Relaxed structures from a DFT study of F on O's site in amorphous In2O3

They can include metastable forms and reference structures, such as a clean host or a free molecule. Learned potentials proposed many of the starting structures, and made any amorphous part.

A periodic cell (FIn72O107, charge +1), relaxed in r2SCAN:
180
Lattice="13.5484 0 0 0 13.5484 0 0 0 13.5484" pbc="T T T"
In 0.443 2.543 0.092
O 5.258 4.715 0.106
In 9.592 6.347 0.206
In 3.895 11.34 0.332
In 12.866 6.625 0.679
O 0.784 11.381 0.72
In 11.239 3.68 0.772
O 0.978 0.693 0.927
F 3.197 6.356 0.936
O 11.17 10.696 0.956
O 9.849 8.272 1.054
O 12.971 8.683 1.051
O 2.801 9.577 1.16
O 5.74 11.046 1.331
In 12.514 12.358 1.254
In 6.725 5.616 1.428
In 4.409 8.231 1.352
In 9.166 10.348 1.355
O 4.468 2.225 1.497
In 9.3 0.781 1.596
In 3.706 4.323 1.57
O 11.209 5.664 1.581
In 2.913 0.692 1.67
O 8.234 12.521 1.669
O 13.014 3.083 1.947
O 6.297 7.607 1.946
O 0.765 5.995 1.989
O 8.633 5.304 2.123
O 10.263 2.613 2.23
O 3.16 12.213 2.227
O 11.216 0.059 2.319
O 7.742 2.029 2.471
In 1.662 10.826 2.674
O 5.417 4.671 2.854
In 12.206 9.418 2.866
O 2.272 3.842 2.965
In 5.856 1.929 3.149
O 13.205 11.462 3.072
In 6.751 11.866 3.059
In 1.635 7.327 3.227
O 8.213 10.186 3.161
In 0.284 4.459 3.33
In 10.076 6.49 3.27
O 3.575 7.897 3.322
In 11.915 1.787 3.401
O 5.47 13.445 3.405
In 8.872 3.527 3.571
In 6.991 8.533 3.667
O 0.705 9.108 3.662
O 2.69 0.908 3.771
O 11.819 7.504 3.788
O 11.02 10.422 4.214
O 5.72 10.379 4.259
In 3.705 12.686 4.289
O 8.68 7.558 4.364
In 2.908 2.832 4.633
O 12.76 3.316 4.648
O 10.162 4.898 4.614
O 2.765 10.756 4.616
O 12.77 0.528 4.842
O 0.806 6.157 4.836
In 12.192 12.107 4.81
O 4.916 2.44 4.874
O 7.282 3.884 4.912
In 5.679 5.307 4.916
O 10.017 2.062 4.978
O 5.805 7.426 5.03
In 4.25 9.007 5.027
In 9.217 10.776 5.05
O 7.815 12.413 5.001
O 3.739 4.783 5.576
In 12.35 6.979 5.716
In 1.091 9.687 5.692
In 9.141 0.425 5.921
In 11.216 3.736 5.999
O 0.208 11.483 6.032
O 10.439 12.303 6.098
O 1.624 2.66 6.221
In 2.408 6.166 6.244
O 7.894 9.67 6.197
In 6.15 11.352 6.152
O 4.664 12.991 6.233
O 2.579 8.258 6.263
In 8.332 7.5 6.4
In 0.023 1.295 6.556
In 5.51 1.613 6.62
O 13.035 8.682 6.63
O 7.519 1.345 6.912
In 7.818 3.78 6.929
O 4.92 9.791 6.887
O 7.158 5.824 6.959
O 10.399 7.46 7.013
O 12.234 5.401 7.072
O 12.32 2.691 7.562
O 9.746 3.977 7.628
O 5.961 3.435 7.734
O 1.506 0.292 7.863
In 2.671 3.11 7.928
O 1.741 5.153 7.902
O 7.032 11.947 7.946
In 0.511 11.883 8.024
In 3.445 13.079 7.959
O 12.6 13.433 8.047
O 9.683 0.552 8.148
O 4.071 1.563 8.096
In 11.527 9.05 8.102
In 3.533 8.92 8.212
O 2.444 11.029 8.191
O 4.27 6.859 8.303
In 7.841 10.07 8.317
O 9.911 10.441 8.394
In 10.859 12.342 8.361
In 10.609 5.944 8.54
O 7.882 7.963 8.46
In 13.422 4.392 8.61
In 7.692 0.166 8.822
In 6.276 6.442 8.792
O 12.572 10.699 8.91
In 10.611 2.423 8.999
O 1.122 2.803 9.384
O 11.954 7.481 9.425
O 1.868 8.058 9.417
O 3.552 3.955 9.645
In 2.753 6.096 9.594
In 0.291 0.892 9.743
In 5.49 3.052 9.727
O 11.608 4.397 9.693
O 4.273 9.719 9.969
O 3.721 12.918 9.991
O 6.365 1.181 10.07
O 9.267 6.058 10.196
O 11.923 1.446 10.273
O 8.995 2.653 10.323
In 2.795 11.101 10.322
O 6.401 4.871 10.371
O 7.562 9.957 10.404
O 0.832 12.395 10.395
O 0.599 5.606 10.539
In 0.138 7.779 10.554
In 8.544 7.972 10.585
O 10.826 12.313 10.623
O 6.42 7.536 10.675
O 8.121 12.907 10.734
In 12.625 11.352 10.95
In 2.548 2.88 11.203
In 9.14 11.154 11.195
In 8.379 4.472 11.359
O 10.056 9.234 11.379
In 5.705 9.489 11.401
In 4.916 0.047 11.477
O 3.486 5.927 11.526
O 4.475 2.207 11.597
In 11.937 5.141 11.554
In 8.059 1.264 11.676
O 1.184 1.388 11.723
O 13.057 9.54 11.792
In 11.272 0.636 12.021
In 5.51 6.231 12.067
O 5.328 11.476 12.165
O 2.354 10.908 12.29
O 7.494 3.047 12.628
In 1.759 5.632 12.627
O 11.494 6.964 12.584
O 0.917 7.495 12.648
O 10.17 4.564 12.657
O 12.68 12.751 12.673
In 1.344 12.971 12.71
O 7.658 6.07 12.937
O 5.023 8.187 12.921
O 6.373 0.53 12.968
O 12.031 2.271 13.038
O 9.502 0.59 13.072
O 13.29 4.769 13.123
In 11.301 9.039 13.067
O 8.313 10.707 13.061
O 3.43 13.362 13.216
In 5.644 2.591 13.308
O 2.302 3.67 13.255
In 1.101 9.493 13.331
In 6.919 12.133 13.501

A periodic cell (FIn72O107, charge +1), relaxed in HSE06:
180
Lattice="13.5484 0 0 0 13.5484 0 0 0 13.5484" pbc="T T T"
In 0.434 2.58 0.076
O 5.252 4.714 0.095
In 9.578 6.346 0.236
In 3.867 11.346 0.324
In 12.858 6.618 0.679
O 0.758 11.383 0.715
In 11.208 3.672 0.805
O 1.001 0.748 0.893
F 3.181 6.35 0.936
O 11.138 10.683 0.935
O 9.821 8.28 1.004
O 12.948 8.672 1.062
O 2.789 9.583 1.136
In 4.396 8.236 1.345
In 9.146 10.322 1.332
O 5.705 11.056 1.333
In 12.473 12.31 1.251
In 6.717 5.636 1.42
O 4.478 2.212 1.474
In 3.702 4.32 1.548
In 9.289 0.766 1.601
O 11.194 5.664 1.592
In 2.904 0.686 1.653
O 8.204 12.528 1.681
O 12.991 3.079 1.935
O 0.722 5.999 2.024
O 6.275 7.615 1.961
O 10.237 2.601 2.246
O 8.61 5.306 2.152
O 3.116 12.213 2.214
O 11.223 0.078 2.278
O 7.736 1.989 2.536
In 1.641 10.814 2.658
O 5.385 4.724 2.808
In 12.2 9.387 2.892
O 2.279 3.828 2.953
In 5.83 1.802 3.105
O 8.222 10.15 3.146
O 13.189 11.444 3.07
In 6.753 11.803 3.068
In 1.622 7.316 3.235
In 0.29 4.43 3.318
In 10.063 6.442 3.316
O 3.543 7.916 3.303
In 11.895 1.774 3.409
O 5.455 13.359 3.4
In 8.843 3.5 3.604
O 2.738 0.909 3.747
In 6.999 8.497 3.687
O 0.693 9.093 3.66
O 11.776 7.494 3.833
O 11.024 10.421 4.218
O 5.748 10.317 4.275
In 3.681 12.661 4.28
O 8.674 7.528 4.402
In 2.931 2.822 4.617
O 12.738 3.314 4.626
O 10.147 4.852 4.631
O 2.752 10.739 4.587
O 12.767 0.518 4.845
O 4.949 2.431 4.821
In 5.635 5.303 4.832
O 0.801 6.148 4.836
In 12.208 12.09 4.828
O 7.284 3.973 4.949
O 10.006 2.043 4.989
O 5.773 7.389 5.009
In 4.246 8.98 5.021
In 9.22 10.777 5.041
O 7.808 12.376 4.996
O 3.729 4.78 5.543
In 12.361 6.972 5.74
In 1.101 9.668 5.68
In 9.135 0.409 5.925
In 11.224 3.723 6.011
O 0.218 11.454 6.042
O 10.439 12.311 6.079
O 1.642 2.628 6.194
In 2.392 6.144 6.225
O 7.932 9.668 6.217
In 6.138 11.33 6.162
O 4.642 12.95 6.212
O 2.579 8.231 6.255
In 8.388 7.53 6.447
In 0.022 1.29 6.555
In 5.534 1.651 6.589
O 13.049 8.674 6.624
O 7.498 1.27 6.9
In 7.835 3.875 6.946
O 4.883 9.782 6.869
O 12.245 5.393 7.085
O 7.252 5.887 7.076
O 10.434 7.456 7.053
O 12.325 2.687 7.563
O 9.764 3.971 7.641
O 6.015 3.417 7.739
O 1.502 0.291 7.863
In 2.647 3.075 7.924
O 1.764 5.128 7.884
O 7.032 11.932 7.942
In 3.445 13.089 7.937
O 4.069 1.564 8.011
In 0.522 11.881 8.027
O 12.607 13.417 8.039
In 11.574 9.061 8.113
O 9.675 0.552 8.151
In 3.539 8.919 8.227
O 2.45 11.052 8.22
In 7.907 10.108 8.332
O 4.313 6.883 8.354
O 9.969 10.457 8.361
In 10.864 12.365 8.379
O 7.926 8.024 8.501
In 13.439 4.399 8.624
In 10.638 5.954 8.575
In 7.672 0.162 8.806
In 6.31 6.498 8.837
O 12.619 10.69 8.931
In 10.605 2.42 9.002
O 1.11 2.794 9.368
O 11.987 7.497 9.433
O 1.88 8.041 9.389
O 3.551 3.914 9.633
In 2.774 6.087 9.575
In 0.279 0.892 9.742
In 5.505 3.075 9.723
O 11.644 4.415 9.72
O 4.264 9.721 9.987
O 3.761 12.931 9.963
O 6.373 1.206 10.059
O 9.289 6.075 10.225
O 11.905 1.414 10.259
In 2.824 11.137 10.332
O 9.026 2.681 10.351
O 6.406 4.888 10.378
O 7.572 9.993 10.412
O 0.824 12.425 10.413
O 0.682 5.614 10.511
In 0.172 7.774 10.546
In 8.573 8.003 10.59
O 10.833 12.291 10.629
O 6.467 7.554 10.716
O 8.152 12.943 10.709
In 12.634 11.362 10.956
In 2.551 2.868 11.197
In 9.132 11.186 11.224
In 8.371 4.485 11.37
O 10.04 9.261 11.403
In 5.713 9.504 11.398
In 4.92 0.055 11.473
O 3.507 5.936 11.504
O 4.471 2.2 11.588
In 11.883 5.109 11.602
In 8.067 1.275 11.663
O 1.176 1.404 11.706
O 13.046 9.548 11.797
In 11.289 0.675 12.043
In 5.51 6.249 12.075
O 5.313 11.481 12.171
O 2.328 10.927 12.279
O 7.474 3.045 12.603
In 1.758 5.649 12.562
O 11.48 6.948 12.599
O 0.921 7.512 12.633
O 10.138 4.566 12.701
O 12.666 12.777 12.689
In 1.325 12.995 12.712
O 5.035 8.198 12.926
O 6.374 0.532 12.952
O 12.034 2.37 12.979
O 7.648 6.057 12.971
O 9.518 0.647 13.076
O 13.309 4.813 13.099
In 11.299 9.024 13.061
O 8.291 10.759 13.071
O 2.286 3.692 13.218
O 3.418 13.356 13.207
In 5.633 2.604 13.279
In 1.083 9.505 13.32
In 6.878 12.146 13.53
